Relaxed structures: F-43m GaN(110) on Pa-3 MgSe2(100)

6 cells of GaN(110) on 2 of MgSe2(100), with [1-10] along [011]; the film is strained by +1.3% and −4.5% in the plane and +0.2% along its normal. The learned potential PET-MAD placed the film on the substrate, for up to three pairs of terminations. DFT then relaxed up to 6 Å on each side of the interface, with the rest of the substrate held and the rest of the film rigid, and the same atoms of each slab alone.

The interface (72 Ga, 24 Mg, 72 N and 48 Se atoms), relaxed in r2SCAN+rVV10:
216
Lattice="6.4411 6.4411 0 -6.4411 6.4411 0 0 0 50.4" pbc="T T F"
Se -0.71 0.814 6.761
Se -2.513 4.031 6.757
Se 3.928 4.031 6.757
Se -0.71 7.255 6.761
Mg -0.119 3.251 7.687
Mg -3.104 6.468 7.687
Mg 3.337 6.468 7.687
Mg -0.119 9.692 7.687
Se 2.534 2.607 8.078
Se -5.755 5.831 8.081
Se 0.686 5.831 8.081
Se 2.534 9.049 8.078
Se -0.709 2.509 10.112
Se -2.512 5.727 10.113
Se 3.929 5.727 10.113
Se -0.709 8.95 10.112
Mg 3.185 3.2 10.704
Mg -6.407 6.424 10.707
Mg 0.034 6.424 10.707
Mg 3.185 9.642 10.704
Se 0.686 3.907 11.432
Se -3.907 7.127 11.432
Se 2.534 7.127 11.432
Se 0.686 10.348 11.432
Se -0.686 0.686 13.28
Se -2.534 3.907 13.28
Se 3.907 3.907 13.28
Se -0.686 7.127 13.28
Mg 0 3.22 13.966
Mg -3.22 6.441 13.966
Mg 3.22 6.441 13.966
Mg 0 9.662 13.966
Se 2.534 2.534 14.652
Se -5.755 5.755 14.652
Se 0.686 5.755 14.652
Se 2.534 8.976 14.652
Se -0.686 2.534 16.501
Se -2.534 5.755 16.501
Se 3.907 5.755 16.501
Se -0.686 8.976 16.501
Mg 0 0 17.187
Mg -3.22 3.22 17.187
Mg 3.22 3.22 17.187
Mg 0 6.441 17.187
Se 0.686 3.907 17.873
Se -3.907 7.127 17.873
Se 2.534 7.127 17.873
Se 0.686 10.348 17.873
Se 5.734 7.088 19.677
Se -2.561 3.854 19.758
Se -0.696 7.143 19.758
Se -2.546 10.313 19.777
Mg 0.056 9.674 20.297
Mg 0.004 3.164 20.377
Mg -3.283 6.413 20.35
Mg 3.199 6.419 20.453
Se 0.643 12.171 21.075
Se 0.647 5.768 21.159
Se -3.894 8.939 21.174
Se 2.519 8.941 21.164
Se -2.342 5.799 22.792
Se -0.846 2.209 22.932
Se 3.8 5.708 22.994
Se -0.714 8.99 23.778
Mg 3.14 3.245 23.925
Se 0.535 3.833 23.934
Mg -2.837 3.472 24.007
Mg -0.038 6.369 23.964
Se 0.949 10.717 23.951
Se -3.846 6.974 24.218
Mg 6.015 6.335 24.387
Se 2.49 7.215 24.614
N 2.673 3.406 26.047
N -2.792 4.237 26.029
N -0.673 6.457 26.019
N 0.359 1.159 26.091
Ga -2.535 6.133 26.125
Ga 0.804 2.999 26.163
Ga 2.977 5.275 26.234
N 4.846 5.533 26.154
Ga -0.364 8.304 26.213
N 1.486 8.545 26.288
Ga 1.788 10.394 26.263
Ga 5.019 7.328 26.575
Ga 0.142 5.715 27.626
Ga -3.063 8.975 27.628
Ga -2.001 3.616 27.68
N -0.093 3.813 27.68
Ga -5.214 6.798 27.666
N -3.32 7.056 27.664
N -1.17 9.201 27.706
Ga -0.894 11.094 27.702
N 1.002 11.336 27.735
N 2.044 5.957 27.776
Ga 2.248 7.844 27.853
N 4.125 8.188 27.912
N 0.445 1.131 29.298
Ga 0.684 3.042 29.292
N 2.591 3.26 29.281
N -2.773 4.391 29.297
Ga 2.834 5.158 29.338
N 4.74 5.423 29.324
Ga -2.539 6.293 29.286
N -0.629 6.508 29.264
Ga -0.405 8.414 29.322
Ga 1.771 10.571 29.345
Ga 4.992 7.321 29.425
N 1.485 8.68 29.396
Ga -1.998 3.601 30.895
N -0.093 3.825 30.89
Ga 0.139 5.734 30.881
N 2.048 5.967 30.91
Ga -5.212 6.808 30.903
N -3.312 7.045 30.897
Ga 2.289 7.868 30.937
N 4.187 8.138 30.946
Ga -3.084 8.947 30.895
N -1.184 9.19 30.909
Ga -0.924 11.086 30.914
N 0.975 11.351 30.917
N 0.439 1.143 32.497
Ga 0.684 3.045 32.497
N 2.586 3.29 32.497
N -2.782 4.364 32.497
Ga 2.831 5.192 32.497
N 4.733 5.437 32.497
Ga -2.537 6.266 32.497
N -0.635 6.511 32.497
Ga 4.978 7.339 32.497
Ga -0.39 8.412 32.497
N 1.512 8.658 32.497
Ga 1.757 10.56 32.497
Ga -2 3.582 34.09
N -0.098 3.827 34.09
Ga 0.147 5.729 34.09
N 2.049 5.974 34.09
Ga -5.221 6.802 34.09
N -3.319 7.048 34.09
Ga 2.294 7.876 34.09
N 4.196 8.121 34.09
Ga -3.074 8.949 34.09
N -1.172 9.194 34.09
Ga -0.926 11.096 34.09
N 0.975 11.341 34.09
N 0.439 1.143 35.683
Ga 0.684 3.045 35.684
N 2.586 3.29 35.683
N -2.782 4.364 35.683
Ga 2.831 5.192 35.684
N 4.733 5.437 35.683
Ga -2.537 6.266 35.684
N -0.635 6.511 35.683
Ga 4.978 7.339 35.684
Ga -0.39 8.412 35.684
N 1.512 8.658 35.683
Ga 1.757 10.56 35.684
Ga -2 3.582 37.277
N -0.098 3.827 37.277
Ga 0.147 5.729 37.277
N 2.049 5.974 37.277
Ga -5.221 6.802 37.277
N -3.319 7.048 37.277
Ga 2.294 7.876 37.277
N 4.196 8.121 37.277
Ga -3.074 8.949 37.277
N -1.172 9.194 37.277
Ga -0.926 11.096 37.277
N 0.975 11.341 37.277
N 0.439 1.143 38.87
Ga 0.684 3.045 38.87
N 2.586 3.29 38.87
N -2.782 4.364 38.87
Ga 2.831 5.192 38.87
N 4.733 5.437 38.87
Ga -2.537 6.266 38.87
N -0.635 6.511 38.87
Ga 4.978 7.339 38.87
Ga -0.39 8.412 38.87
N 1.512 8.658 38.87
Ga 1.757 10.56 38.87
Ga -1.993 3.575 40.437
Ga 0.154 5.722 40.437
Ga -5.214 6.795 40.437
Ga 2.301 7.869 40.437
Ga -3.067 8.942 40.437
Ga -0.92 11.089 40.437
N -0.091 3.819 40.467
N 2.056 5.966 40.467
N -3.312 7.04 40.467
N 4.203 8.113 40.467
N -1.165 9.187 40.467
N 0.982 11.334 40.467
N 0.434 1.145 42.048
N 2.581 3.292 42.048
N -2.787 4.366 42.048
N 4.728 5.439 42.048
N -0.64 6.513 42.048
N 1.507 8.66 42.048
Ga 0.692 3.035 42.096
Ga 2.839 5.182 42.096
Ga -2.529 6.256 42.096
Ga 4.986 7.329 42.096
Ga -0.382 8.403 42.096
Ga 1.765 10.55 42.096
Ga -1.849 3.428 43.42
Ga 0.298 5.575 43.42
Ga -5.069 6.649 43.42
Ga 2.445 7.722 43.42
Ga -2.922 8.796 43.42
Ga -0.775 10.943 43.42
N -0.09 3.816 43.677
N 2.057 5.963 43.677
N -3.31 7.036 43.677
N 4.204 8.11 43.677
N -1.163 9.184 43.677
N 0.984 11.331 43.677

The strained slab of F-43m GaN(110) alone (72 Ga and 72 N atoms), relaxed in r2SCAN+rVV10:
144
Lattice="6.4411 6.4411 0 -6.4411 6.4411 0 0 0 30.72" pbc="T T F"
N 0.441 1.138 6.568
N 2.588 3.285 6.568
N -2.78 4.358 6.568
N 4.735 5.432 6.568
N -0.632 6.505 6.568
N 1.515 8.652 6.568
Ga 0.826 2.9 6.817
Ga 2.973 5.047 6.817
Ga -2.395 6.121 6.817
Ga 5.12 7.194 6.817
Ga -0.248 8.268 6.817
Ga 1.899 10.415 6.817
Ga -2.002 3.581 8.152
N -0.112 3.838 8.197
Ga 0.145 5.728 8.152
N 2.035 5.985 8.197
Ga -5.222 6.801 8.152
N -3.332 7.058 8.197
Ga 2.292 7.875 8.152
N 4.183 8.132 8.197
Ga -3.075 8.948 8.152
N -1.185 9.205 8.197
Ga -0.928 11.095 8.152
N 0.962 11.352 8.197
N 0.437 1.143 9.785
Ga 0.681 3.046 9.807
N 2.584 3.29 9.785
N -2.784 4.364 9.785
Ga 2.828 5.193 9.807
N 4.731 5.437 9.785
Ga -2.539 6.266 9.807
N -0.637 6.511 9.785
Ga 4.975 7.34 9.807
Ga -0.392 8.413 9.807
N 1.51 8.658 9.785
Ga 1.755 10.56 9.807
Ga -2.008 3.588 11.374
N -0.105 3.833 11.382
Ga 0.139 5.735 11.374
N 2.042 5.98 11.382
Ga -5.228 6.809 11.374
N -3.326 7.053 11.382
Ga 2.286 7.882 11.374
N 4.189 8.127 11.382
Ga -3.081 8.956 11.374
N -1.179 9.2 11.382
Ga -0.934 11.103 11.374
N 0.968 11.347 11.382
N 0.433 1.148 12.967
Ga 0.678 3.05 12.968
N 2.58 3.295 12.967
N -2.788 4.368 12.967
Ga 2.825 5.197 12.968
N 4.727 5.442 12.967
Ga -2.542 6.27 12.968
N -0.64 6.515 12.967
Ga 4.972 7.344 12.968
Ga -0.395 8.417 12.968
N 1.507 8.662 12.967
Ga 1.752 10.564 12.968
Ga -2.005 3.586 14.561
N -0.104 3.832 14.561
Ga 0.142 5.733 14.561
N 2.043 5.979 14.561
Ga -5.226 6.807 14.561
N -3.324 7.052 14.561
Ga 2.289 7.88 14.561
N 4.19 8.126 14.561
Ga -3.079 8.954 14.561
N -1.177 9.199 14.561
Ga -0.932 11.101 14.561
N 0.97 11.346 14.561
N 0.433 1.148 16.154
Ga 0.678 3.05 16.154
N 2.58 3.295 16.154
N -2.788 4.368 16.154
Ga 2.825 5.197 16.154
N 4.727 5.442 16.154
Ga -2.542 6.27 16.154
N -0.64 6.515 16.154
Ga 4.972 7.344 16.154
Ga -0.395 8.417 16.154
N 1.507 8.662 16.154
Ga 1.752 10.564 16.154
Ga -2.005 3.586 17.747
N -0.104 3.832 17.747
Ga 0.142 5.733 17.747
N 2.043 5.979 17.747
Ga -5.226 6.807 17.747
N -3.324 7.052 17.747
Ga 2.289 7.88 17.747
N 4.19 8.126 17.747
Ga -3.079 8.954 17.747
N -1.177 9.199 17.747
Ga -0.932 11.101 17.747
N 0.97 11.346 17.747
N 0.433 1.148 19.34
Ga 0.678 3.05 19.34
N 2.58 3.295 19.34
N -2.788 4.368 19.34
Ga 2.825 5.197 19.34
N 4.727 5.442 19.34
Ga -2.542 6.27 19.34
N -0.64 6.515 19.34
Ga 4.972 7.344 19.34
Ga -0.395 8.417 19.34
N 1.507 8.662 19.34
Ga 1.752 10.564 19.34
Ga -1.999 3.579 20.907
N -0.097 3.824 20.938
Ga 0.148 5.726 20.907
N 2.05 5.971 20.938
Ga -5.219 6.8 20.907
N -3.317 7.044 20.938
Ga 2.295 7.874 20.907
N 4.197 8.118 20.938
Ga -3.072 8.947 20.907
N -1.17 9.191 20.938
Ga -0.925 11.094 20.907
N 0.977 11.338 20.938
N 0.428 1.15 22.518
N 2.575 3.297 22.518
N -2.792 4.37 22.518
N 4.722 5.444 22.518
N -0.645 6.517 22.518
N 1.502 8.664 22.518
Ga 0.686 3.04 22.567
Ga 2.833 5.187 22.567
Ga -2.534 6.26 22.567
Ga 4.98 7.334 22.567
Ga -0.387 8.407 22.567
Ga 1.76 10.554 22.567
Ga -1.854 3.433 23.891
Ga 0.293 5.58 23.891
Ga -5.075 6.653 23.891
Ga 2.44 7.727 23.891
Ga -2.928 8.8 23.891
Ga -0.781 10.947 23.891
N -0.095 3.821 24.147
N 2.052 5.968 24.147
N -3.316 7.041 24.147
N 4.199 8.114 24.147
N -1.169 9.188 24.147
N 0.978 11.335 24.147
